Relaxed structures: I-42d ZnGeP2(100) on C2/c BiO2(100)

1 cell of ZnGeP2(100) on 2 of BiO2(100), with [010] along [001]; the film is strained by +2.4% and −3.3% in the plane and +0.7% along its normal. The learned potential PET-MAD placed the film on the substrate, for up to three pairs of terminations. DFT then relaxed up to 6 Å on each side of the interface, with the rest of the substrate held and the rest of the film rigid, and the same atoms of each slab alone.

The interface (32 Bi, 18 Ge, 64 O, 36 P and 18 Zn atoms), relaxed in r2SCAN+rVV10:
168
Lattice="0 5.5623 0 -10.3305 0 0 0 0 61.44" pbc="T T F"
Bi -6.634 1.939 6.626
Bi -1.469 1.939 6.626
O -5.696 3.796 7.095
O -0.531 3.796 7.095
O -9.929 1.126 7.157
O -4.764 1.126 7.157
O -7.973 3.048 8.122
O -2.808 3.048 8.122
O -7.32 0.514 8.239
O -2.155 0.514 8.239
Bi -9.096 1.476 9.002
Bi -3.931 1.476 9.002
Bi -6.4 4.289 8.951
Bi -1.234 4.289 8.951
O -9.949 5.327 9.842
O -4.784 5.327 9.842
O -5.487 2.612 9.886
O -0.322 2.612 9.886
O -8.207 1.957 10.815
O -3.041 1.957 10.815
O -7.3 4.745 10.76
O -2.135 4.745 10.76
Bi -6.528 1.066 11.895
Bi -1.363 1.066 11.895
Bi -8.968 3.847 11.895
Bi -3.802 3.847 11.895
O -8.186 0.163 12.991
O -3.021 0.163 12.991
O -7.31 2.945 12.991
O -2.144 2.945 12.991
O -9.996 2.335 13.964
O -4.831 2.335 13.964
O -5.499 5.116 13.964
O -0.334 5.116 13.964
Bi -9.039 0.657 14.824
Bi -3.874 0.657 14.824
Bi -6.457 3.438 14.824
Bi -1.291 3.438 14.824
O -7.414 1.76 15.684
O -2.249 1.76 15.684
O -8.082 4.541 15.684
O -2.917 4.541 15.684
O -9.892 1.15 16.657
O -4.727 1.15 16.657
O -5.604 3.931 16.657
O -0.438 3.931 16.657
Bi -6.385 0.247 17.753
Bi -1.22 0.247 17.753
Bi -9.111 3.028 17.753
Bi -3.946 3.028 17.753
O -5.604 2.126 18.849
O -0.438 2.126 18.849
O -9.892 4.907 18.849
O -4.727 4.907 18.849
O -8.082 1.516 19.823
O -2.917 1.516 19.823
O -7.414 4.297 19.823
O -2.249 4.297 19.823
Bi -6.457 2.619 20.683
Bi -1.291 2.619 20.683
Bi -9.039 5.4 20.683
Bi -3.874 5.4 20.683
O -5.499 0.941 21.542
O -0.334 0.941 21.542
O -9.996 3.722 21.542
O -4.831 3.722 21.542
O -8.186 0.331 22.516
O -3.021 0.331 22.516
O -7.31 3.112 22.516
O -2.144 3.112 22.516
Bi -8.968 2.209 23.612
Bi -3.802 2.209 23.612
Bi -6.528 4.991 23.612
Bi -1.363 4.991 23.612
O -2.042 1.322 24.597
O -7.28 1.302 24.702
O -8.243 4.147 24.754
O -2.914 3.939 24.976
O -4.568 0.84 25.492
O -9.879 1.105 25.722
O -5.698 3.884 25.661
O -0.466 3.884 25.856
Bi -6.266 1.907 26.455
Bi -1.398 2.015 26.493
Bi -9.135 4.892 26.47
Bi -4.033 4.695 26.582
O -3.883 2.782 27.576
O -8.262 3.316 27.589
O -7.758 0.384 27.669
O -2.406 5.341 27.808
O -5.146 5.546 28.175
O -10.186 0.107 28.349
Zn -6.741 4.545 28.733
O -0.695 3.022 28.893
Bi -8.876 1.919 29.046
Ge -1.196 4.695 28.954
Bi -4.46 1.846 29.357
O -6.378 2.715 29.386
P -1.854 5.384 31.133
P -3.398 3.815 31.196
P -7.067 5.406 31.202
P -8.592 3.773 31.351
Zn -2.639 1.998 32.493
Zn -5.177 4.582 32.502
Ge -7.771 1.769 32.571
Ge -0.049 4.67 32.596
P -3.908 0.494 33.877
P -6.404 3.124 33.897
P -9.152 0.535 33.96
P -1.235 3.22 33.957
Zn -7.744 4.623 35.227
Ge -2.591 4.638 35.238
Ge -5.133 1.839 35.302
Zn -0.022 1.88 35.382
P -3.871 3.245 36.625
P -1.291 0.431 36.651
P -6.453 0.496 36.652
P -9.039 3.245 36.677
Ge -7.747 1.854 38.017
Zn -2.578 1.855 38.019
Ge -10.329 4.636 38.018
Zn -5.166 4.634 38.019
P -9.036 0.464 39.359
P -3.873 0.464 39.41
P -6.457 3.212 39.385
P -1.288 3.277 39.386
Ge -5.164 1.855 40.752
Zn -0.001 1.853 40.752
Zn -7.743 4.636 40.752
Ge -2.582 4.635 40.751
P -1.291 0.431 42.119
P -6.453 0.496 42.12
P -9.039 3.245 42.144
P -3.871 3.245 42.093
Ge -7.747 1.854 43.485
Zn -2.578 1.855 43.486
Ge -10.329 4.636 43.486
Zn -5.166 4.634 43.486
P -9.036 0.464 44.826
P -3.873 0.464 44.878
P -6.457 3.212 44.853
P -1.288 3.277 44.853
Ge -5.164 1.855 46.219
Zn -0.001 1.853 46.22
Zn -7.743 4.636 46.22
Ge -2.582 4.635 46.219
P -1.291 0.431 47.586
P -6.453 0.496 47.587
P -9.039 3.245 47.612
P -3.871 3.245 47.56
Zn -2.623 1.796 48.91
Ge -7.723 1.887 48.964
Ge -10.313 4.643 48.956
Zn -5.194 4.608 48.988
P -1.315 3.204 50.203
P -3.876 0.449 50.343
P -9.019 0.513 50.29
P -6.479 3.222 50.415
Ge -2.58 4.535 51.587
Zn -0.006 1.929 51.695
Ge -5.17 1.785 51.772
Zn -7.689 4.802 51.77
P -0.861 5.511 52.876
P -9.657 3.856 52.978
P -3.629 3.055 53.088
P -6.61 0.744 53.269
Zn -5.16 4.655 53.436
Ge -0.731 4.119 54.77

The strained slab of I-42d ZnGeP2(100) alone (18 Ge, 36 P and 18 Zn atoms), relaxed in r2SCAN+rVV10:
72
Lattice="0 5.5623 0 -10.3305 0 0 0 0 38.4" pbc="T T F"
Ge -1.772 3.981 6.574
Zn -7.75 4.63 7.835
P -6.301 0.722 8.035
P -9.273 3.029 8.231
P -3.255 3.846 8.321
P -1.74 5.465 8.432
Ge -7.747 1.745 9.543
Zn -2.583 1.91 9.63
Zn -5.255 4.774 9.554
Ge 0.001 4.509 9.719
P -6.442 3.181 10.894
P -9.031 0.409 10.97
P -3.897 0.479 11.007
P -1.259 3.179 11.102
Zn -7.714 4.573 12.332
Zn -10.285 1.761 12.405
Ge -5.187 1.852 12.351
Ge -2.598 4.611 12.355
P -1.295 0.399 13.726
P -6.457 0.464 13.726
P -3.875 3.213 13.699
P -9.042 3.213 13.751
Ge -7.751 1.822 15.091
Zn -2.582 1.823 15.093
Zn -5.17 4.602 15.093
Ge -0.002 4.604 15.092
P -9.04 0.432 16.433
P -3.877 0.432 16.484
P -6.46 3.18 16.459
P -1.292 3.245 16.46
Ge -5.168 1.823 17.826
Zn -0.004 1.821 17.826
Zn -7.747 4.604 17.826
Ge -2.586 4.603 17.825
P -1.295 0.399 19.193
P -6.457 0.464 19.194
P -9.042 3.213 19.218
P -3.875 3.213 19.167
Ge -7.751 1.822 20.559
Zn -2.582 1.823 20.56
Zn -5.17 4.602 20.56
Ge -0.002 4.604 20.56
P -9.04 0.432 21.9
P -6.46 3.18 21.927
P -1.292 3.245 21.928
P -3.877 0.432 21.952
Ge -5.168 1.823 23.293
Zn -0.004 1.821 23.294
Zn -7.747 4.604 23.294
Ge -2.586 4.603 23.293
P -3.875 3.213 24.634
P -1.295 0.399 24.66
P -6.457 0.464 24.661
P -9.042 3.213 24.686
Zn -2.627 1.764 25.984
Ge -7.727 1.854 26.038
Ge -10.317 4.611 26.03
Zn -5.198 4.576 26.062
P -1.318 3.171 27.277
P -3.88 0.417 27.417
P -9.023 0.481 27.364
P -6.482 3.19 27.489
Ge -2.584 4.503 28.662
Ge -5.173 1.753 28.846
Zn -0.009 1.897 28.769
Zn -7.693 4.77 28.844
P -0.865 5.479 29.951
P -9.661 3.824 30.052
P -3.633 3.023 30.162
P -6.613 0.712 30.343
Zn -5.163 4.623 30.51
Ge -0.735 4.087 31.844

The interface (32 Bi, 18 Ge, 64 O, 36 P and 18 Zn atoms), relaxed in r2SCAN+rVV10:
168
Lattice="0 5.5623 0 -10.3305 0 0 0 0 64" pbc="T T F"
Bi -6.634 1.939 7.506
Bi -1.469 1.939 7.506
O -9.929 1.126 8.037
O -4.764 1.126 8.037
O -5.696 3.796 7.974
O -0.531 3.796 7.974
O -7.973 3.048 9.001
O -2.808 3.048 9.001
O -7.32 0.514 9.118
O -2.155 0.514 9.118
Bi -6.4 4.289 9.83
Bi -1.234 4.289 9.83
Bi -9.096 1.476 9.881
Bi -3.931 1.476 9.881
O -9.949 5.327 10.721
O -4.784 5.327 10.721
O -5.487 2.612 10.765
O -0.322 2.612 10.765
O -7.3 4.745 11.639
O -2.135 4.745 11.639
O -8.207 1.957 11.694
O -3.041 1.957 11.694
Bi -6.528 1.066 12.774
Bi -1.363 1.066 12.774
Bi -8.968 3.847 12.774
Bi -3.802 3.847 12.774
O -8.186 0.163 13.87
O -3.021 0.163 13.87
O -7.31 2.945 13.87
O -2.144 2.945 13.87
O -9.996 2.335 14.844
O -4.831 2.335 14.844
O -5.499 5.116 14.844
O -0.334 5.116 14.844
Bi -9.039 0.657 15.703
Bi -3.874 0.657 15.703
Bi -6.457 3.438 15.703
Bi -1.291 3.438 15.703
O -7.414 1.76 16.563
O -2.249 1.76 16.563
O -8.082 4.541 16.563
O -2.917 4.541 16.563
O -9.892 1.15 17.537
O -4.727 1.15 17.537
O -5.604 3.931 17.537
O -0.438 3.931 17.537
Bi -6.385 0.247 18.632
Bi -1.22 0.247 18.632
Bi -9.111 3.028 18.632
Bi -3.946 3.028 18.632
O -5.604 2.126 19.728
O -0.438 2.126 19.728
O -9.892 4.907 19.728
O -4.727 4.907 19.728
O -8.082 1.516 20.702
O -2.917 1.516 20.702
O -7.414 4.297 20.702
O -2.249 4.297 20.702
Bi -6.457 2.619 21.562
Bi -1.291 2.619 21.562
Bi -9.039 5.4 21.562
Bi -3.874 5.4 21.562
O -5.499 0.941 22.421
O -0.334 0.941 22.421
O -9.996 3.722 22.421
O -4.831 3.722 22.421
O -8.186 0.331 23.395
O -3.021 0.331 23.395
O -7.31 3.112 23.395
O -2.144 3.112 23.395
Bi -8.968 2.209 24.491
Bi -3.802 2.209 24.491
Bi -6.528 4.991 24.491
Bi -1.363 4.991 24.491
O -7.283 1.283 25.573
O -2.181 1.265 25.619
O -8.149 4.097 25.669
O -2.956 4.053 25.745
O -9.953 0.772 26.275
O -5.488 3.577 26.443
O -0.327 3.516 26.472
O -4.648 0.859 26.676
Bi -6.311 1.911 27.226
Bi -1.096 1.82 27.276
Bi -9.097 4.677 27.458
Bi -3.843 4.585 27.588
O -7.801 2.97 28.214
O -1.825 0.084 28.396
O -7.109 0.468 28.493
O -2.544 2.638 28.632
O -10.226 1.765 29.151
Bi -8.233 1.714 29.85
O -5.588 2.733 29.965
Bi -2.112 1.229 30.164
O -8.23 4.742 30.553
O -3.967 0.151 30.746
P -5.474 3.148 31.422
P -7.3 4.657 31.787
Ge -3.576 4.633 32.169
Ge -6.253 1.04 32.775
Zn -1.801 0.449 33.412
Zn -8.674 3.816 33.408
P -5.077 5.062 34.045
P -2.816 2.349 34.102
P -7.759 1.983 34.282
P -0.066 4.889 34.362
Zn -6.377 3.577 35.489
Zn -3.836 0.785 35.587
Ge -1.392 3.373 35.586
Ge -9.08 0.717 35.698
P -5.173 2.139 36.969
P -0.021 2.132 36.984
P -7.719 4.898 36.957
P -2.587 4.855 36.953
Ge -6.465 0.733 38.33
Zn -1.302 0.736 38.33
Zn -9.044 3.515 38.33
Ge -3.883 3.515 38.329
P -7.754 2.092 39.698
P -2.592 2.158 39.697
P -5.172 4.906 39.67
P -0.009 4.906 39.722
Ge -9.048 0.734 41.063
Zn -3.879 0.734 41.064
Zn -6.467 3.517 41.064
Ge -1.3 3.515 41.063
P -0.007 2.125 42.404
P -7.757 4.939 42.431
P -2.589 4.873 42.431
P -5.174 2.124 42.456
Ge -6.465 0.733 43.797
Zn -1.302 0.736 43.798
Zn -9.044 3.515 43.798
Ge -3.883 3.515 43.796
P -5.172 4.906 45.138
P -7.754 2.092 45.165
P -2.592 2.158 45.164
P -0.009 4.906 45.189
Ge -9.048 0.734 46.53
Zn -3.879 0.734 46.532
Zn -6.467 3.517 46.531
Ge -1.3 3.515 46.531
P -5.174 2.124 47.923
P -0.007 2.125 47.872
P -7.757 4.939 47.898
P -2.589 4.873 47.899
Ge -6.465 0.733 49.265
Zn -1.302 0.736 49.265
Zn -9.044 3.515 49.265
Ge -3.883 3.515 49.264
P -7.785 2.106 50.632
P -2.529 2.192 50.641
P -5.194 4.87 50.585
P -0.002 4.924 50.649
Zn -3.831 0.652 51.887
Ge -9.085 0.755 52.005
Zn -6.525 3.548 52.032
Ge -1.265 3.601 52.049
P -5.156 2.009 53.161
P -0.015 2.155 53.421
P -2.683 4.808 53.439
P -7.79 5.057 53.422
Zn -1.998 1.267 54.38
Zn -8.563 3.217 54.565
Ge -6.25 0.689 54.74
Ge -3.743 3.063 54.67
P -6.993 2.553 56.141
P -5.41 4.14 56.062

The strained slab of I-42d ZnGeP2(100) alone (18 Ge, 36 P and 18 Zn atoms), relaxed in r2SCAN+rVV10:
72
Lattice="0 5.5623 0 -10.3305 0 0 0 0 38.4" pbc="T T F"
P -5.731 2.822 6.95
P -7.301 4.427 6.868
Ge -6.571 0.734 8.271
Ge -4.042 3.907 8.329
Zn -8.857 3.778 8.46
Zn -2.298 0.146 8.608
P -2.974 2.172 9.548
P -8.082 1.937 9.594
P -0.317 4.829 9.566
P -5.442 4.978 9.824
Ge -1.562 3.38 10.946
Ge -9.397 0.671 10.988
Zn -6.808 3.452 10.963
Zn -4.118 0.78 11.108
P -0.306 2.061 12.347
P -2.83 4.789 12.348
P -5.496 2.113 12.405
P -8.087 4.88 12.357
Ge -6.768 0.689 13.732
Zn -1.605 0.691 13.732
Zn -9.348 3.47 13.732
Ge -4.186 3.471 13.731
P -8.058 2.048 15.099
P -2.896 2.113 15.099
P -5.476 4.861 15.072
P -0.312 4.861 15.124
Ge -9.352 0.69 16.465
Zn -4.182 0.689 16.466
Zn -6.77 3.472 16.466
Ge -1.603 3.47 16.465
P -0.31 2.08 17.806
P -2.892 4.829 17.833
P -8.061 4.894 17.832
P -5.478 2.08 17.858
Ge -6.768 0.689 19.199
Zn -1.605 0.691 19.2
Zn -9.348 3.47 19.2
Ge -4.186 3.471 19.198
P -5.476 4.861 20.54
P -8.058 2.048 20.567
P -2.896 2.113 20.566
P -0.312 4.861 20.591
Ge -9.352 0.69 21.932
Zn -4.182 0.689 21.933
Zn -6.77 3.472 21.933
Ge -1.603 3.47 21.933
P -5.478 2.08 23.325
P -0.31 2.08 23.273
P -2.892 4.829 23.301
P -8.061 4.894 23.3
Ge -6.768 0.689 24.666
Zn -1.605 0.691 24.667
Zn -9.348 3.47 24.667
Ge -4.186 3.471 24.666
P -8.088 2.061 26.033
P -2.832 2.147 26.043
P -5.497 4.825 25.987
P -0.306 4.879 26.051
Zn -4.135 0.607 27.289
Ge -9.389 0.71 27.407
Zn -6.828 3.503 27.434
Ge -1.568 3.557 27.451
P -5.459 1.964 28.563
P -0.319 2.111 28.823
P -2.986 4.764 28.84
P -8.093 5.013 28.824
Zn -2.302 1.222 29.782
Zn -8.867 3.172 29.967
Ge -6.554 0.644 30.142
Ge -4.046 3.018 30.072
P -7.296 2.508 31.542
P -5.713 4.095 31.464
